Relaxed structures from a DFT study of Cu on Hf's site in HfZrO4 (P21)

They can include metastable forms and reference structures, such as a clean host or a free molecule. Learned potentials proposed many of the starting structures, and made any amorphous part.

A periodic cell (CuHf31O128Zr32, charge -3), relaxed in r2SCAN:
192
Lattice="10.1016 -10.1551 -0.0009 -10.1016 -10.1551 0.0009 -10.097 0 -10.5312" pbc="T T T"
Cu -18.663 -10.423 -10.479
Hf -13.954 -15.251 -10.361
Hf -8.923 -15.205 -10.36
Hf -3.866 -10.166 -10.357
Hf -13.978 -10.138 -10.377
Hf -8.919 -10.14 -10.366
Hf -13.964 -5.068 -10.364
Hf -8.907 -5.063 -10.347
O -7.906 -6.916 -9.853
O -7.861 -16.96 -9.827
O -2.865 -11.974 -9.849
O -12.948 -11.945 -9.832
O -7.899 -11.942 -9.84
O -12.937 -6.871 -9.841
O -2.835 -6.886 -9.831
O -7.91 -2.171 -9.82
O -5.242 -13.957 -9.348
O -10.289 -13.923 -9.331
O -15.312 -8.863 -9.348
O -10.287 -8.875 -9.34
O -5.254 -8.883 -9.34
O -10.313 -3.837 -9.333
O -5.23 -3.823 -9.329
O -0.376 -8.768 -9.16
O -5.203 -16.484 -9.109
O -10.248 -16.44 -9.146
O -0.269 -11.497 -9.083
O -15.348 -11.421 -9.15
O -10.28 -11.403 -9.138
O -5.247 -11.425 -9.13
O -10.281 -6.355 -9.134
O -5.22 -6.357 -9.127
O -7.882 -19.522 -8.57
O -12.98 -14.522 -8.607
O -7.928 -14.48 -8.608
O -2.896 -14.534 -8.6
O -7.942 -9.456 -8.607
O -2.95 -9.504 -8.577
O -12.983 -9.443 -8.619
O -7.988 -4.511 -8.543
Zr -8.917 -17.817 -8.127
Zr -13.975 -12.677 -8.073
Zr -8.912 -12.664 -8.068
Zr -3.854 -12.679 -8.075
Zr -13.969 -7.6 -8.07
Zr -8.905 -7.596 -8.074
Zr -3.839 -7.627 -8.073
Zr -8.935 -2.52 -8.103
Zr -16.363 -10.128 -7.758
Zr -1.13 -10.131 -7.775
Zr -11.262 -15.223 -7.737
Zr -6.239 -15.23 -7.735
Zr -11.283 -10.135 -7.745
Zr -6.22 -10.136 -7.735
Zr -11.273 -5.061 -7.743
Zr -6.229 -5.084 -7.733
O -7.212 -17.037 -7.168
O -12.254 -11.982 -7.198
O -7.206 -11.969 -7.185
O -2.181 -12.004 -7.168
O -12.246 -6.91 -7.201
O -7.18 -6.94 -7.2
O -2.155 -6.892 -7.19
O -7.211 -1.815 -7.19
O -4.872 -13.954 -6.673
O -9.911 -13.946 -6.668
O -14.967 -8.872 -6.677
O -9.916 -8.876 -6.699
O -4.867 -8.874 -6.664
O -9.92 -3.801 -6.665
O -4.863 -3.801 -6.676
O 0.23 -8.877 -6.615
O -9.913 -16.483 -6.459
O -4.842 -16.491 -6.459
O -14.936 -11.422 -6.469
O -9.902 -11.41 -6.486
O -4.854 -11.409 -6.469
O 0.192 -11.405 -6.46
O -9.894 -6.338 -6.47
O -4.846 -6.339 -6.462
O -7.251 -14.477 -5.956
O -2.194 -14.499 -5.965
O -12.303 -9.409 -5.978
O -7.242 -9.407 -5.972
O -2.195 -9.391 -5.975
O -7.239 -4.333 -5.96
O -2.195 -4.323 -5.965
O 2.878 -9.421 -5.929
Hf -1.17 -12.68 -5.452
Hf -6.221 -2.522 -5.455
Hf -6.226 -17.765 -5.447
Hf -11.269 -12.678 -5.441
Hf -6.22 -12.675 -5.431
Hf -11.266 -7.607 -5.445
Hf -6.216 -7.608 -5.43
Hf -1.158 -7.611 -5.445
Hf -8.927 -15.221 -5.088
Hf -3.871 -15.224 -5.096
Hf -13.98 -10.142 -5.099
Hf -8.922 -10.145 -5.11
Hf -3.864 -10.142 -5.103
Hf 1.175 -10.138 -5.102
Hf -8.924 -5.065 -5.099
Hf -3.869 -5.064 -5.101
O -2.838 -17.024 -4.573
O 2.207 -11.951 -4.569
O -7.902 -11.946 -4.569
O -2.836 -11.938 -4.56
O -7.893 -6.858 -4.588
O -2.837 -6.861 -4.572
O 2.205 -6.867 -4.562
O -2.848 -1.794 -4.572
O -5.243 -13.953 -4.071
O -0.193 -13.948 -4.07
O -10.28 -8.875 -4.128
O -5.236 -8.869 -4.064
O -0.195 -8.867 -4.05
O 4.859 -8.873 -4.069
O -5.241 -3.791 -4.077
O -0.196 -3.785 -4.055
O -5.217 -16.497 -3.863
O -0.179 -16.49 -3.863
O -10.297 -11.404 -3.909
O -5.22 -11.415 -3.882
O -0.175 -11.409 -3.863
O 4.873 -11.41 -3.867
O -5.223 -6.328 -3.866
O -0.177 -6.329 -3.855
O -2.886 -19.592 -3.355
O -2.886 -14.509 -3.35
O -7.951 -9.447 -3.365
O -2.876 -9.435 -3.353
O -7.951 -14.536 -3.328
O 2.158 -14.51 -3.35
O 2.151 -9.445 -3.335
O -2.89 -4.368 -3.341
Zr -3.846 -17.761 -2.792
Zr -3.875 -12.666 -2.805
Zr 1.186 -12.674 -2.807
Zr -8.936 -12.638 -2.776
Zr -8.924 -7.612 -2.79
Zr -3.86 -7.591 -2.803
Zr 1.184 -7.594 -2.799
Zr -3.857 -2.519 -2.796
Zr -6.236 -15.227 -2.476
Zr -1.182 -15.219 -2.458
Zr -11.252 -10.144 -2.456
Zr -1.177 -10.133 -2.47
Zr 3.87 -10.135 -2.477
Zr -6.231 -5.053 -2.47
Zr -6.249 -10.125 -2.428
Zr -1.174 -5.045 -2.446
O -2.186 -17.006 -1.91
O -7.166 -12.039 -1.947
O -2.154 -11.974 -1.928
O 2.893 -11.976 -1.931
O -7.21 -6.858 -1.944
O -2.142 -6.905 -1.927
O 2.912 -6.937 -1.944
O -2.179 -1.827 -1.909
O -10.07 -8.756 -1.54
O -4.849 -13.968 -1.413
O 0.176 -13.932 -1.407
O -4.785 -8.87 -1.413
O 0.192 -8.87 -1.403
O 5.23 -8.88 -1.412
O -4.863 -3.792 -1.41
O 0.209 -3.802 -1.383
O -9.913 -11.419 -1.283
O -4.852 -16.501 -1.197
O 0.211 -16.456 -1.196
O -4.835 -11.408 -1.215
O 0.201 -11.404 -1.203
O 5.235 -11.412 -1.206
O -4.852 -6.328 -1.205
O 0.209 -6.334 -1.195
O -7.163 -9.324 -0.789
O -2.198 -14.467 -0.693
O 2.849 -14.46 -0.713
O -2.175 -9.42 -0.694
O 2.857 -9.42 -0.702
O 7.874 -9.413 -0.693
O 2.903 -4.434 -0.691
O -2.19 -4.335 -0.7
Hf -1.121 -17.815 -0.161
Hf -6.215 -12.728 -0.188
Hf -1.174 -12.673 -0.175
Hf 3.88 -12.683 -0.173
Hf -6.251 -7.631 -0.194
Hf -1.163 -7.604 -0.17
Hf 3.885 -7.614 -0.179
Hf -1.107 -2.47 -0.161

A periodic cell (CuHf15O64Zr16, charge -3), relaxed in r2SCAN:
96
Lattice="-0.0046 0 10.5321 10.0993 0 5.2652 -0.0023 10.1551 5.266" pbc="T T T"
O 2.226 0.807 1.983
Zr 1.187 2.525 2.407
Zr 3.856 0.041 2.777
O 2.901 3.258 3.346
O 0.231 1.299 3.876
O 5.231 1.297 3.859
O 0.213 6.372 3.886
O 0.198 3.84 4.071
O 2.892 0.735 4.615
O 7.865 0.753 4.577
O 2.895 5.754 4.587
Hf 3.876 2.556 5.091
Hf 1.18 0.032 5.424
Hf 6.21 0.012 5.451
Hf 1.187 5.092 5.452
O 2.191 3.258 5.95
O 7.258 3.28 5.959
O 2.195 8.047 5.981
O 4.844 1.3 6.48
O 4.862 6.35 6.47
O 9.774 1.367 6.584
O 4.877 3.827 6.679
O 2.122 0.689 7.216
O 7.171 0.684 7.207
O 2.119 5.686 7.249
O 7.202 5.783 7.205
Zr 1.174 2.558 7.75
Zr 6.248 2.556 7.731
Zr 6.225 7.648 7.739
Zr 1.175 7.653 7.69
Zr 8.968 0.044 8.012
Zr 3.846 0.044 8.124
Zr 3.866 5.092 8.081
Zr 8.936 5.119 8.082
O 2.914 3.258 8.595
O 7.958 3.263 8.597
O 7.921 8.321 8.619
O 2.891 8.355 8.611
O 0.009 1.419 8.988
O 5.32 1.299 9.135
O 5.234 6.373 9.13
O 0.171 6.394 9.15
O 5.249 3.835 9.348
O 0.196 8.932 9.318
O 5.252 8.904 9.327
O 0.223 3.868 9.35
O 2.96 0.802 9.792
O 7.934 0.755 9.831
O 7.912 5.824 9.841
O 2.853 5.855 9.843
Hf 3.854 2.518 10.354
Hf 8.95 2.554 10.355
Hf 3.87 7.653 10.364
Hf 8.987 7.695 10.373
Hf 6.246 0.033 10.689
Hf 1.165 5.143 10.726
Hf 6.239 5.095 10.71
O 7.272 3.296 11.226
O 2.239 3.371 11.235
O 2.185 8.365 11.229
O 7.238 8.361 11.218
O 4.896 1.299 11.724
O 9.925 1.295 11.679
O 9.893 6.334 11.733
O 4.852 6.364 11.716
O 4.857 8.901 11.924
O 4.915 3.833 11.972
O 9.917 3.82 11.95
O 9.825 8.821 11.98
O 7.222 0.726 12.452
O 2.149 5.825 12.482
O 7.21 5.805 12.464
Zr 6.254 2.563 13.014
Zr 1.158 7.705 13.036
Zr 6.229 7.654 12.989
Zr 8.944 0.02 13.346
Zr 3.849 5.085 13.323
Zr 8.925 5.111 13.348
O 7.92 3.321 13.892
O 2.919 8.305 13.871
O 7.914 8.326 13.893
O 5.237 6.355 14.38
O 0.175 8.915 14.537
O 5.248 3.824 14.618
O 5.258 8.916 14.593
O 7.901 5.848 15.12
Hf 8.971 2.513 15.637
Hf 3.881 7.605 15.616
Hf 8.928 7.671 15.612
Hf 6.237 5.077 15.972
Cu 1.417 9.979 16.009
O 7.244 8.374 16.509
O 9.886 6.412 17.025
O 9.933 3.885 17.186
O 4.846 8.901 17.183
O 9.901 8.933 17.164

A periodic cell (CuHf31O128Zr32, charge -1, atomic moments summing to 1.9 μB), relaxed in r2SCAN:
192
Lattice="10.1016 -10.1551 -0.0009 -10.1016 -10.1551 0.0009 -10.097 0 -10.5312" pbc="T T T"
Hf -13.956 -15.249 -10.365
Hf -8.931 -15.211 -10.36
Hf -13.98 -10.146 -10.365
Hf -8.924 -10.14 -10.365
Hf -3.873 -10.15 -10.36
Hf -13.975 -5.077 -10.371
Hf -8.922 -5.057 -10.356
Cu -18.896 -10.369 -10.217
O -7.897 -17 -9.829
O -12.942 -11.94 -9.828
O -7.894 -11.942 -9.835
O -2.827 -11.939 -9.83
O -12.947 -6.871 -9.834
O -7.902 -6.872 -9.841
O -2.841 -6.881 -9.834
O -7.884 -1.922 -9.821
O -5.241 -13.959 -9.342
O -10.296 -13.94 -9.33
O -15.342 -8.881 -9.329
O -10.296 -8.869 -9.345
O -5.25 -8.879 -9.338
O -0.243 -8.855 -9.292
O -10.301 -3.789 -9.321
O -5.226 -3.814 -9.337
O -10.273 -16.479 -9.132
O -5.231 -16.501 -9.126
O -15.329 -11.425 -9.134
O -10.276 -11.407 -9.133
O -5.229 -11.425 -9.127
O -0.139 -11.414 -9.131
O -10.281 -6.332 -9.133
O -5.228 -6.345 -9.126
O -7.95 -19.643 -8.615
O -12.985 -14.525 -8.606
O -7.939 -14.503 -8.607
O -2.899 -14.529 -8.609
O -2.909 -9.455 -8.599
O -12.992 -9.44 -8.617
O -7.94 -9.441 -8.614
O -7.945 -4.383 -8.597
Zr -8.935 -17.798 -8.111
Zr -13.96 -12.686 -8.065
Zr -8.914 -12.672 -8.065
Zr -3.854 -12.683 -8.069
Zr -13.974 -7.601 -8.067
Zr -8.913 -7.596 -8.071
Zr -3.856 -7.606 -8.073
Zr -8.912 -2.528 -8.043
Zr -1.158 -10.118 -7.762
Zr -11.273 -15.222 -7.731
Zr -6.239 -15.231 -7.741
Zr -16.332 -10.15 -7.743
Zr -11.287 -10.139 -7.742
Zr -6.227 -10.138 -7.737
Zr -11.286 -5.056 -7.739
Zr -6.224 -5.067 -7.732
O -7.213 -17.079 -7.202
O -12.254 -11.984 -7.189
O -7.208 -11.974 -7.187
O -2.136 -11.988 -7.208
O -12.258 -6.899 -7.199
O -7.2 -6.905 -7.199
O -2.156 -6.9 -7.187
O -7.194 -1.835 -7.184
O -4.873 -13.956 -6.678
O -9.916 -13.95 -6.665
O -14.971 -8.879 -6.672
O -9.923 -8.875 -6.7
O -4.871 -8.874 -6.673
O 0.19 -8.875 -6.656
O -9.918 -3.801 -6.663
O -4.863 -3.801 -6.668
O -9.906 -16.491 -6.466
O -4.857 -16.492 -6.465
O -14.947 -11.416 -6.464
O -9.906 -11.412 -6.47
O -4.849 -11.414 -6.467
O 0.202 -11.411 -6.466
O -9.904 -6.334 -6.471
O -4.853 -6.337 -6.462
O -7.252 -14.489 -5.965
O -2.204 -14.48 -5.972
O -12.308 -9.405 -5.981
O -7.251 -9.403 -5.975
O -2.202 -9.402 -5.972
O 2.849 -9.413 -5.979
O -7.249 -4.329 -5.964
O -2.196 -4.328 -5.961
Hf -6.23 -17.763 -5.448
Hf -11.268 -12.682 -5.43
Hf -6.221 -12.683 -5.435
Hf -1.173 -12.68 -5.442
Hf -11.276 -7.604 -5.446
Hf -6.224 -7.608 -5.433
Hf -1.174 -7.606 -5.438
Hf -6.215 -2.532 -5.432
Hf -8.93 -15.221 -5.093
Hf -3.878 -15.223 -5.099
Hf -13.976 -10.141 -5.093
Hf -8.926 -10.145 -5.111
Hf -3.883 -10.137 -5.097
Hf 1.171 -10.139 -5.099
Hf -8.927 -5.07 -5.093
Hf -3.872 -5.073 -5.092
O -2.851 -17.022 -4.576
O -7.897 -11.945 -4.564
O -2.846 -11.937 -4.573
O 2.209 -11.941 -4.568
O -7.898 -6.86 -4.582
O -2.853 -6.872 -4.561
O 2.2 -6.867 -4.569
O -2.844 -1.79 -4.563
O -5.246 -13.951 -4.072
O -0.192 -13.944 -4.069
O -10.288 -8.876 -4.129
O -5.253 -8.871 -4.066
O -0.199 -8.869 -4.064
O 4.848 -8.877 -4.077
O -5.239 -3.798 -4.064
O -0.195 -3.787 -4.056
O -5.229 -16.494 -3.864
O -0.191 -16.486 -3.868
O -10.279 -11.407 -3.865
O -5.234 -11.41 -3.862
O -0.178 -11.408 -3.865
O 4.879 -11.417 -3.86
O -5.231 -6.335 -3.858
O -0.185 -6.329 -3.86
O -2.89 -19.584 -3.353
O -2.89 -14.509 -3.354
O -7.96 -9.446 -3.352
O -7.951 -14.52 -3.336
O 2.158 -14.519 -3.342
O -2.898 -9.439 -3.343
O 2.156 -9.439 -3.348
O -2.89 -4.362 -3.342
Zr -3.859 -17.755 -2.796
Zr -3.87 -12.672 -2.809
Zr 1.186 -12.675 -2.802
Zr -8.917 -12.648 -2.781
Zr -8.94 -7.603 -2.799
Zr -3.883 -7.607 -2.79
Zr 1.18 -7.593 -2.803
Zr -3.85 -2.522 -2.791
Zr -6.239 -15.22 -2.475
Zr -1.187 -15.211 -2.462
Zr -11.264 -10.121 -2.465
Zr -1.186 -10.133 -2.472
Zr 3.869 -10.139 -2.476
Zr -6.237 -5.075 -2.458
Zr -1.182 -5.044 -2.453
Zr -6.287 -10.155 -2.434
O -2.188 -17.009 -1.915
O -7.174 -12.028 -1.931
O -2.155 -11.973 -1.929
O 2.896 -11.978 -1.925
O -7.216 -6.916 -1.925
O -2.164 -6.893 -1.924
O 2.893 -6.912 -1.932
O -2.128 -1.833 -1.917
O -10.071 -8.754 -1.545
O -4.859 -13.965 -1.414
O 0.179 -13.932 -1.404
O -4.9 -8.894 -1.403
O 0.176 -8.865 -1.409
O 5.221 -8.878 -1.414
O -4.867 -3.806 -1.409
O 0.193 -3.772 -1.39
O -4.865 -16.497 -1.198
O 0.198 -16.454 -1.196
O -4.835 -11.426 -1.202
O 0.196 -11.4 -1.204
O 5.253 -11.42 -1.2
O -9.86 -11.347 -1.179
O -4.871 -6.356 -1.19
O 0.196 -6.32 -1.2
O -2.202 -14.464 -0.698
O 2.845 -14.479 -0.704
O -7.287 -9.462 -0.677
O -2.212 -9.397 -0.708
O 2.845 -9.409 -0.708
O 7.866 -9.403 -0.707
O 2.867 -4.363 -0.695
O -2.196 -4.322 -0.695
Hf -1.141 -17.798 -0.18
Hf -6.188 -12.711 -0.185
Hf -1.172 -12.675 -0.174
Hf 3.88 -12.69 -0.172
Hf -6.279 -7.657 -0.167
Hf -1.175 -7.597 -0.176
Hf 3.876 -7.609 -0.175
Hf -1.127 -2.479 -0.168

A periodic cell (CuHf15O64Zr16, charge -2, atomic moments summing to 1 μB), relaxed in r2SCAN:
96
Lattice="-0.0046 0 10.5321 10.0993 0 5.2652 -0.0023 10.1551 5.266" pbc="T T T"
O 2.163 0.772 1.901
Zr 1.162 2.568 2.446
Zr 3.828 0.016 2.762
O 2.892 3.236 3.316
O 5.208 1.274 3.836
O 0.182 1.289 3.853
O 0.194 6.352 3.884
O 0.185 3.824 4.059
O 2.837 0.745 4.551
O 7.867 0.773 4.552
O 2.886 5.733 4.568
Hf 3.868 2.543 5.074
Hf 1.152 0.021 5.414
Hf 6.208 -0.001 5.421
Hf 1.173 5.092 5.441
O 2.176 3.246 5.928
O 7.236 3.284 5.949
O 2.199 8.007 5.995
O 4.839 1.279 6.447
O 9.819 1.318 6.502
O 4.832 6.341 6.466
O 4.854 3.81 6.659
O 2.131 0.704 7.178
O 7.179 0.698 7.182
O 7.186 5.785 7.187
O 2.084 5.643 7.252
Zr 6.223 2.542 7.718
Zr 1.174 2.573 7.717
Zr 1.157 7.646 7.665
Zr 6.207 7.639 7.729
Zr 8.939 0 8.009
Zr 3.827 0.01 8.087
Zr 3.848 5.083 8.066
Zr 8.902 5.113 8.079
O 2.9 3.233 8.592
O 7.933 3.256 8.589
O 7.883 8.346 8.621
O 2.861 8.351 8.616
O 0.134 1.342 9.08
O 5.243 1.284 9.116
O 0.163 6.38 9.145
O 5.217 6.364 9.128
O 0.196 3.85 9.325
O 5.24 3.824 9.327
O 0.171 8.921 9.315
O 5.217 8.901 9.316
O 7.896 0.746 9.816
O 2.906 0.767 9.806
O 2.843 5.832 9.84
O 7.892 5.828 9.825
Hf 8.917 2.541 10.346
Hf 3.866 2.543 10.355
Hf 3.846 7.643 10.354
Hf 8.98 7.689 10.362
Hf 6.221 0.005 10.68
Cu 1.233 0.623 10.679
Hf 1.15 5.127 10.708
Hf 6.221 5.099 10.695
O 2.2 3.333 11.216
O 7.242 3.284 11.211
O 2.165 8.37 11.227
O 7.22 8.359 11.212
O 4.868 1.284 11.71
O 9.895 1.29 11.713
O 9.867 6.323 11.726
O 4.835 6.359 11.719
O 4.874 3.816 11.934
O 9.897 3.81 11.92
O 4.838 8.896 11.911
O 9.803 8.812 11.97
O 7.201 0.704 12.436
O 2.132 5.798 12.466
O 7.188 5.782 12.455
Zr 6.233 2.539 12.988
Zr 6.212 7.642 12.98
Zr 1.132 7.686 13.026
Zr 8.934 0.007 13.347
Zr 3.846 5.086 13.309
Zr 8.917 5.108 13.324
O 2.905 8.292 13.85
O 7.935 3.263 13.857
O 7.901 8.318 13.886
O 5.233 6.342 14.379
O 0.139 8.878 14.492
O 5.243 3.807 14.59
O 5.245 8.903 14.572
O 7.891 5.813 15.104
Hf 8.916 2.556 15.617
Hf 3.851 7.597 15.608
Hf 8.91 7.645 15.61
Hf 6.203 5.086 15.958
O 7.215 8.346 16.49
O 9.872 6.39 17.021
O 9.871 8.919 17.147
O 9.903 3.852 17.184
O 4.831 8.895 17.182

A periodic cell (CuHf15O64Zr16, charge -2, atomic moments summing to 1 μB), relaxed in r2SCAN:
96
Lattice="-0.0046 0 10.5321 10.0993 0 5.2652 -0.0023 10.1551 5.266" pbc="T T T"
O 2.241 0.853 1.991
Zr 1.183 2.521 2.435
Zr 3.834 0.043 2.782
O 2.885 3.298 3.392
O 0.236 1.292 3.94
O 5.23 1.293 3.875
O 0.193 6.353 3.873
O 0.184 3.831 4.092
O 2.882 0.741 4.629
O 7.886 0.766 4.593
O 2.862 5.829 4.583
Hf 3.874 2.56 5.105
Hf 1.186 5.083 5.445
Hf 1.175 0.032 5.453
Hf 6.207 0.013 5.454
O 2.184 8.342 5.939
O 2.209 3.287 6
O 7.271 3.287 5.984
O 4.848 1.302 6.488
O 4.862 6.37 6.47
O 9.738 1.393 6.661
O 4.882 3.831 6.692
O 2.147 0.706 7.23
O 7.152 0.669 7.224
O 2.166 5.811 7.196
O 7.209 5.8 7.211
Zr 6.252 2.557 7.748
Zr 1.159 7.692 7.679
Zr 6.227 7.654 7.75
Zr 1.181 2.554 7.782
Zr 8.959 0.045 8.044
Zr 3.886 0.051 8.098
Zr 3.861 5.102 8.078
Zr 8.927 5.104 8.085
O 2.902 3.268 8.622
O 7.949 3.265 8.629
O 7.922 8.345 8.631
O 2.877 8.36 8.61
O 0.185 1.282 9.149
O 5.292 1.299 9.146
O 0.178 6.382 9.125
O 5.228 6.367 9.131
O 0.193 8.922 9.335
O 5.245 8.9 9.342
O 0.218 3.831 9.353
O 5.244 3.831 9.365
O 2.973 0.779 9.845
O 2.852 5.848 9.838
O 7.924 0.762 9.852
O 7.896 5.827 9.851
Hf 3.866 2.54 10.396
Hf 8.947 2.552 10.385
Hf 3.867 7.647 10.362
Hf 8.932 7.65 10.404
Hf 6.244 0.026 10.708
Hf 1.168 5.124 10.717
Hf 6.227 5.094 10.721
O 7.206 8.348 11.226
O 2.182 8.362 11.234
O 7.271 3.303 11.255
O 2.234 3.364 11.253
O 4.915 1.307 11.739
O 9.913 6.329 11.723
O 4.849 6.367 11.73
O 9.905 1.295 11.77
O 4.843 8.907 11.938
O 4.894 3.829 11.981
O 9.934 3.817 11.965
O 9.784 8.814 11.994
O 7.224 0.715 12.477
O 2.158 5.829 12.47
O 7.214 5.807 12.477
Zr 6.253 2.558 13.03
Zr 1.168 7.655 13.012
Zr 6.223 7.652 13.008
Zr 3.855 5.097 13.346
Zr 8.923 5.094 13.35
Zr 8.933 0.021 13.37
O 7.958 3.265 13.894
O 2.9 8.335 13.871
O 7.899 8.33 13.914
O 5.233 6.363 14.401
O 5.257 3.828 14.625
O 0.14 8.861 14.578
O 5.243 8.914 14.609
O 7.907 5.828 15.123
Cu 1.387 9.968 15.505
Hf 3.869 7.644 15.642
Hf 8.922 7.654 15.619
Hf 8.973 2.514 15.679
Hf 6.233 5.089 15.988
O 7.247 8.369 16.52
O 9.899 6.401 17.008
O 9.945 3.887 17.202
O 4.858 8.912 17.202
O 9.906 8.923 17.2

A periodic cell (CuHf15O64Zr16, charge +3, net moment 2 μB), relaxed in HSE06:
96
Lattice="-0.0046 0 10.5321 10.0993 0 5.2652 -0.0023 10.1551 5.266" pbc="T T T"
O 2.197 0.823 2.397
Zr 1.149 2.614 2.547
O 2.819 3.377 3.432
O 0.181 6.357 3.84
O 0.121 1.294 3.907
O 5.23 1.264 3.854
O 0.164 3.833 4.073
O 2.82 0.755 4.519
O 7.92 0.726 4.56
Hf 3.88 2.561 5.101
Hf 1.186 5.092 5.437
Hf 1.135 -0.001 5.464
O 7.214 3.237 5.999
O 2.219 3.335 6.053
O 4.849 1.241 6.439
O 4.889 6.303 6.433
O 9.89 1.277 6.527
O 4.866 3.771 6.702
O 2.219 5.963 7.114
O 2.181 0.733 7.228
O 7.191 0.687 7.211
O 7.25 5.799 7.162
Zr 1.171 2.545 7.741
Zr 6.254 7.566 7.72
Zr 6.214 2.501 7.765
Zr 1.099 7.567 7.871
Zr 3.849 5.062 8.03
Zr 3.963 10.095 8.034
Zr 8.893 0.012 8.112
Zr 8.914 5.077 8.054
O 2.863 8.31 8.472
O 7.899 3.265 8.621
O 7.924 8.32 8.588
O 2.838 3.22 8.686
O 5.05 1.253 9.12
O 0.17 6.317 9.132
O 5.203 6.317 9.07
O 0.153 1.219 9.183
O 0.172 3.786 9.318
O 5.223 3.807 9.334
O 5.221 8.866 9.309
O 0.172 8.887 9.358
O 7.851 0.762 9.803
O 2.82 5.803 9.775
O 7.894 5.81 9.802
O 2.86 0.394 10.03
Hf 3.866 7.571 10.324
Hf 8.898 7.557 10.338
Hf 3.907 2.624 10.427
Hf 8.899 2.556 10.376
Cu 0.237 0.017 10.586
Hf 1.177 5.031 10.712
Hf 6.222 5.068 10.686
Hf 6.231 10.153 10.681
O 2.228 8.389 11.221
O 7.277 8.366 11.229
O 2.188 3.242 11.305
O 7.209 3.271 11.26
O 4.822 1.254 11.734
O 4.87 6.346 11.701
O 9.886 1.274 11.78
O 9.925 6.377 11.758
O 4.839 3.808 11.948
O 9.917 3.822 11.943
O 4.893 8.856 11.9
O 10.059 8.924 11.877
O 2.184 5.805 12.421
O 7.227 5.797 12.431
O 7.182 0.717 12.451
Zr 6.215 2.541 13.01
Zr 1.216 7.595 12.986
Zr 6.289 7.616 12.95
Zr 3.892 10.069 13.203
Zr 3.848 5.095 13.333
Zr 8.886 5.054 13.322
O 7.998 8.302 13.833
O 7.899 3.258 13.891
O 2.916 8.287 13.863
O 5.248 6.357 14.364
O 5.31 8.885 14.518
O 5.216 3.816 14.587
O 0.162 8.879 14.62
O 7.907 5.79 15.084
O 2.832 5.916 15.075
Hf 4.032 7.569 15.524
Hf 8.89 2.564 15.634
Hf 8.903 7.584 15.658
Hf 6.249 5.026 15.973
Hf 6.214 10.15 15.958
O 2.863 9.585 16.172
O 7.261 8.375 16.491
O 9.933 6.334 16.996
O 9.885 3.798 17.207
O 4.92 8.818 17.177
O 9.942 8.872 17.233
Zr 8.859 10.133 18.55

A periodic cell (CuHf15O64Zr16, charge +2, net moment 1 μB), relaxed in HSE06:
96
Lattice="-0.0046 0 10.5321 10.0993 0 5.2652 -0.0023 10.1551 5.266" pbc="T T T"
O 2.462 0.982 1.793
Zr 1.157 2.624 2.478
O 2.83 3.34 3.378
O 0.174 1.283 3.791
O 5.276 1.262 3.84
O 0.177 6.338 3.835
O 0.176 3.821 4.046
O 2.835 0.784 4.432
O 7.916 0.73 4.526
O 2.828 5.882 4.528
Hf 3.868 2.545 5.078
Hf 1.203 0.003 5.406
Hf 1.184 5.08 5.422
Cu 0.99 9.858 5.894
O 7.244 3.238 5.979
O 2.226 3.32 5.987
O 2.07 8.341 5.989
O 4.875 1.237 6.403
O 10.01 1.158 6.45
O 4.883 6.337 6.441
O 4.878 3.778 6.697
O 7.211 0.717 7.181
O 2.208 0.767 7.22
O 2.208 5.818 7.171
O 7.237 5.804 7.157
Zr 6.225 2.511 7.723
Zr 1.172 2.566 7.727
Zr 6.261 7.571 7.679
Zr 1.219 7.558 7.794
Zr 3.873 5.042 8.049
Zr 8.915 5.078 8.042
Zr 8.894 0.024 8.089
Zr 4.025 10.123 8.097
O 7.901 3.274 8.595
O 8.024 8.303 8.588
O 2.89 8.397 8.602
O 2.843 3.244 8.697
O 0.067 1.358 8.946
O 4.926 1.231 9.105
O 5.225 6.322 9.078
O 0.155 6.351 9.119
O 0.183 3.834 9.334
O 5.238 3.789 9.344
O 0.198 8.901 9.323
O 5.301 8.863 9.287
O 7.823 0.804 9.762
O 7.894 5.795 9.794
O 2.821 5.874 9.772
Hf 8.912 2.558 10.345
Hf 3.892 7.587 10.332
Hf 8.875 7.522 10.391
Hf 3.89 2.631 10.451
Hf 1.176 5.094 10.688
Hf 6.23 5.07 10.694
Hf 6.282 10.151 10.675
O 2.445 0.785 10.903
O 7.247 8.338 11.231
O 7.254 3.3 11.253
O 2.232 3.425 11.314
O 2.283 8.434 11.272
O 9.936 1.263 11.636
O 4.923 1.278 11.71
O 4.871 6.334 11.71
O 9.929 6.328 11.754
O 4.875 3.808 11.949
O 9.911 3.807 11.932
O 4.914 8.843 11.904
O 9.87 8.833 11.953
O 7.23 0.74 12.417
O 7.246 5.815 12.426
O 2.193 5.888 12.426
Zr 6.263 2.55 12.991
Zr 1.186 7.618 12.982
Zr 6.261 7.58 13.006
Zr 3.898 10.056 13.146
Zr 8.929 0.066 13.252
Zr 3.842 5.092 13.318
Zr 8.916 5.064 13.334
O 7.909 3.29 13.904
O 7.932 8.369 13.875
O 2.79 8.473 13.95
O 5.185 6.353 14.357
O 0.023 8.848 14.523
O 5.212 3.806 14.582
O 5.225 8.869 14.55
O 7.868 5.857 15.061
Hf 8.962 2.476 15.589
Hf 3.849 7.62 15.606
Hf 8.924 7.618 15.624
Hf 6.24 5.034 15.946
Hf 6.203 10.141 15.935
O 7.255 8.39 16.51
O 9.906 6.338 16.993
O 9.898 3.766 17.206
O 4.857 8.862 17.178
O 9.96 8.888 17.186
